Relaxed structures from a DFT study of Mn at the coincidence interface of Mo(110) with Al-terminated α-Al2O3(0001)

They can include metastable forms and reference structures, such as a clean host or a free molecule. Learned potentials proposed many of the starting structures, and made any amorphous part.

A periodic cell (Al32MnMo69O48, net moment 3.4 μB), relaxed in r2SCAN with the first 27 atoms held:
150
Lattice="6.3667 5.1451 0 -5.4572 7.7176 0 0.1768 0.0924 24.0714" pbc="T T T"
O 5.239 6.445 20.442
O 1.099 3.025 20.467
O 3.167 4.872 20.519
O 0.704 5.77 20.513
O -1.648 6.896 20.548
O 0.429 8.667 20.546
O -2.083 9.647 20.523
O 0.149 11.355 20.457
O -1.373 4.248 20.568
O 2.981 7.551 20.59
O -4.165 8.044 20.561
O 2.474 10.257 20.609
Al -0.515 2.808 21.089
Al 4.003 3.462 21.083
Al -3.272 6.664 21.111
Al 1.34 7.282 21.09
Mo -1.256 5.036 23.339
Mo 3.264 7.663 23.337
Mo 2.335 2.534 23.378
Mo 1.412 5.126 23.393
Mo -4.881 7.73 23.399
Mo 2.358 10.253 23.37
Mo 4.191 5.142 23.454
Mo -2.11 7.685 23.47
Mo -0.348 10.283 23.501
Mo 0.545 7.733 23.584
Mo -0.367 2.527 23.663
Mo 1.301 1.145 1.522
Mo -2.383 3.747 1.503
Mo 3.078 3.732 1.488
Mo 0.383 3.761 1.546
Mo -3.255 6.306 1.479
Mo -0.546 6.293 1.532
Mo 2.191 6.317 1.505
Mo -1.465 8.901 1.545
Mo 1.308 8.884 1.542
Mo 0.388 11.452 1.497
Mo 4.888 6.282 1.569
Mo 2.184 2.446 3.764
Mo -0.544 2.451 3.76
Mo -1.46 5.015 3.751
Mo 1.278 5.018 3.758
Mo 4.006 5.015 3.754
Mo -5.083 7.589 3.761
Mo -2.362 7.585 3.765
Mo 0.365 7.591 3.762
Mo 3.095 7.597 3.764
Mo -0.548 10.169 3.754
Mo 2.184 10.165 3.76
Mo 1.259 1.156 5.981
Mo -2.366 3.726 5.997
Mo 0.358 3.726 5.989
Mo 3.098 3.735 5.995
Mo -3.273 6.302 5.987
Mo -0.543 6.301 5.989
Mo 2.176 6.296 5.986
Mo 4.898 6.291 5.993
Mo -1.468 8.875 5.994
Mo 1.271 8.871 5.993
Mo 0.365 11.435 5.988
Mo -0.558 2.438 8.221
Mo 2.185 2.449 8.222
Mo -1.46 5.014 8.216
Mo 1.283 5.021 8.215
Mo 3.993 5.001 8.199
Mo -5.118 7.572 8.211
Mo -2.381 7.586 8.194
Mo 0.353 7.588 8.196
Mo 3.09 7.572 8.232
Mo -0.554 10.154 8.22
Mo 2.169 10.155 8.22
Mo 1.185 1.063 10.372
Mo 0.374 3.777 10.416
Mo -3.231 6.278 10.44
Mo 2.169 6.262 10.378
Mo -0.497 6.396 10.369
Mo 0.379 11.398 10.447
Mo -2.418 3.713 10.462
Mo 3.069 3.666 10.477
Mo 4.873 6.25 10.503
Mo -1.486 8.873 10.454
Mo 1.249 8.859 10.466
Mo -0.495 2.539 12.342
Mo 2.077 1.985 12.4
Mo 2.052 10.269 12.386
Mn -1.358 5.191 12.503
Al 2.99 7.718 12.874
Al 1.677 4.676 13.167
Al 6.07 5.116 13.176
Al -0.946 8.478 13.284
O 0.014 4.366 13.896
O 2.313 6.241 13.852
O 4.435 7.643 13.943
O 0.461 1.589 13.979
O 2.471 3.28 14.038
O -0.21 7.053 14.01
O -2.644 8.399 13.982
O 1.94 8.809 13.953
O 1.623 11.592 13.977
O 4.587 5.002 14.071
O -2.291 5.598 14.05
O -0.364 9.965 14.066
Al 4.082 3.506 14.923
Al -3.231 6.824 14.925
Al 1.279 7.368 14.968
Al -0.544 2.914 15.05
Al 1.947 1.799 15.347
Al -0.846 5.692 15.262
Al 3.798 6.209 15.254
Al 1.025 10.112 15.306
O 3.193 4.694 16.142
O 0.759 5.955 16.128
O -4.085 7.942 16.132
O 0.906 3.064 16.189
O -1.353 4.098 16.155
O 5.313 6.646 16.189
O -1.826 6.954 16.209
O 2.755 7.526 16.157
O 0.502 8.54 16.197
O -1.958 9.851 16.199
O 2.576 10.495 16.183
O 0.026 11.402 16.213
Al 1.621 4.602 17.049
Al 3.427 9.089 17.041
Al 6.161 5.229 17.052
Al -1.112 8.454 17.086
Al -0.444 2.841 17.615
Al 4.102 3.478 17.554
Al -3.181 6.686 17.57
Al 1.368 7.352 17.57
O 0.417 1.427 18.339
O 0.221 4.397 18.345
O 4.765 5.029 18.327
O 2.484 3.382 18.354
O -2.337 5.304 18.397
O 2.224 5.962 18.359
O -0.249 7.218 18.382
O 4.298 7.894 18.378
O -2.52 8.233 18.373
O 2.049 8.878 18.382
O -0.516 9.781 18.37
O 1.58 11.722 18.38
Al 1.914 1.764 19.393
Al -0.791 5.647 19.408
Al 3.763 6.286 19.381
Al 1.005 10.113 19.41
Al 1.651 4.523 19.627
Al 6.168 5.149 19.634
Al -1.102 8.386 19.674
Al 3.474 9.052 19.673

A periodic cell (Al32MnMo69O48, net moment 2.7 μB), relaxed in r2SCAN with the first 27 atoms held:
150
Lattice="6.3667 5.1451 0 -5.4572 7.7176 0 0.1768 0.0924 24.0714" pbc="T T T"
O 5.239 6.445 20.442
O 1.099 3.025 20.467
O 3.167 4.872 20.519
O 0.704 5.77 20.513
O -1.648 6.896 20.548
O 0.429 8.667 20.546
O -2.083 9.647 20.523
O 0.149 11.355 20.457
O -1.373 4.248 20.568
O 2.981 7.551 20.59
O -4.165 8.044 20.561
O 2.474 10.257 20.609
Al -0.515 2.808 21.089
Al 4.003 3.462 21.083
Al -3.272 6.664 21.111
Al 1.34 7.282 21.09
Mo -1.256 5.036 23.339
Mo 3.264 7.663 23.337
Mo 2.335 2.534 23.378
Mo 1.412 5.126 23.393
Mo -4.881 7.73 23.399
Mo 2.358 10.253 23.37
Mo 4.191 5.142 23.454
Mo -2.11 7.685 23.47
Mo -0.348 10.283 23.501
Mo 0.545 7.733 23.584
Mo -0.367 2.527 23.663
Mo 1.309 1.154 1.52
Mo 3.084 3.741 1.487
Mo -2.377 3.756 1.502
Mo 0.387 3.768 1.545
Mo -3.251 6.312 1.479
Mo -0.542 6.303 1.532
Mo 2.195 6.323 1.505
Mo -1.459 8.911 1.547
Mo 1.312 8.892 1.54
Mo 0.394 11.462 1.495
Mo 4.891 6.291 1.571
Mo -1.454 5.031 3.75
Mo -0.533 2.459 3.76
Mo 2.191 2.458 3.765
Mo 1.285 5.029 3.755
Mo 4.012 5.027 3.754
Mo -5.08 7.6 3.757
Mo -2.355 7.601 3.766
Mo 0.376 7.603 3.761
Mo 3.097 7.614 3.771
Mo -0.54 10.181 3.755
Mo 2.192 10.182 3.757
Mo 1.276 1.177 5.987
Mo -2.356 3.746 5.986
Mo 0.364 3.757 5.981
Mo 3.108 3.753 5.995
Mo -3.262 6.326 5.987
Mo -0.526 6.327 5.992
Mo 2.193 6.32 5.982
Mo 4.914 6.317 5.987
Mo -1.446 8.897 5.983
Mo 1.27 8.898 6.007
Mo 0.378 11.459 5.992
Mo -0.545 2.462 8.2
Mo 2.201 2.459 8.165
Mo -1.445 5.043 8.207
Mo 1.306 5.04 8.23
Mo 4.008 5.031 8.196
Mo -5.122 7.586 8.212
Mo -2.356 7.607 8.203
Mo 0.38 7.624 8.18
Mo 3.101 7.597 8.234
Mo 2.189 10.172 8.218
Mo -0.562 10.188 8.266
Mo 1.216 1.167 10.346
Mo -2.339 3.751 10.415
Mo 0.462 3.794 10.389
Mo 2.187 6.338 10.369
Mo -3.236 6.363 10.42
Mo -0.519 6.377 10.421
Mo -1.452 8.867 10.448
Mo 0.46 11.454 10.435
Mn 3.165 3.746 10.521
Mo 4.891 6.264 10.494
Mo 1.297 8.909 10.507
Mo 2.147 1.924 12.405
Mo -0.459 2.621 12.363
Mo -1.402 5.049 12.386
Mo 2.332 10.322 12.435
Al 2.985 7.679 12.851
Al 1.661 4.658 13.135
Al 6.071 5.109 13.153
Al -0.923 8.474 13.283
O 2.306 6.214 13.846
O 0.466 1.563 13.943
O 0.009 4.347 13.927
O 4.427 7.622 13.943
O 1.926 8.789 13.928
O 2.466 3.275 14.013
O -0.223 7.021 14.01
O -2.631 8.375 13.999
O 1.626 11.581 13.965
O 4.593 4.992 14.063
O -2.306 5.576 14.07
O -0.385 9.952 14.091
Al 4.076 3.501 14.917
Al -3.245 6.821 14.95
Al 1.279 7.354 14.959
Al -0.558 2.889 15.064
Al 3.793 6.194 15.241
Al 1.946 1.793 15.344
Al -0.846 5.684 15.29
Al 1.015 10.103 15.29
O 3.188 4.685 16.135
O 0.758 5.947 16.134
O -4.093 7.942 16.134
O 0.901 3.053 16.184
O -1.36 4.087 16.163
O 5.308 6.633 16.185
O -1.833 6.944 16.218
O 2.752 7.516 16.15
O 0.498 8.527 16.191
O -1.969 9.848 16.205
O 2.567 10.489 16.179
O 0.023 11.397 16.212
Al 1.622 4.593 17.05
Al 3.416 9.08 17.041
Al 6.155 5.221 17.053
Al -1.114 8.452 17.087
Al -0.447 2.838 17.623
Al 4.1 3.473 17.552
Al -3.182 6.682 17.584
Al 1.364 7.345 17.566
O 0.414 1.423 18.339
O 0.22 4.393 18.345
O 4.762 5.025 18.326
O 2.482 3.38 18.352
O -2.339 5.299 18.399
O 2.223 5.958 18.358
O -0.252 7.215 18.382
O 4.294 7.889 18.378
O -2.522 8.231 18.375
O 2.046 8.873 18.379
O -0.517 9.777 18.369
O 1.578 11.719 18.381
Al 1.913 1.762 19.395
Al -0.792 5.645 19.411
Al 3.761 6.283 19.382
Al 1.003 10.11 19.412
Al 1.652 4.523 19.628
Al 6.167 5.148 19.635
Al -1.102 8.385 19.676
Al 3.473 9.05 19.675
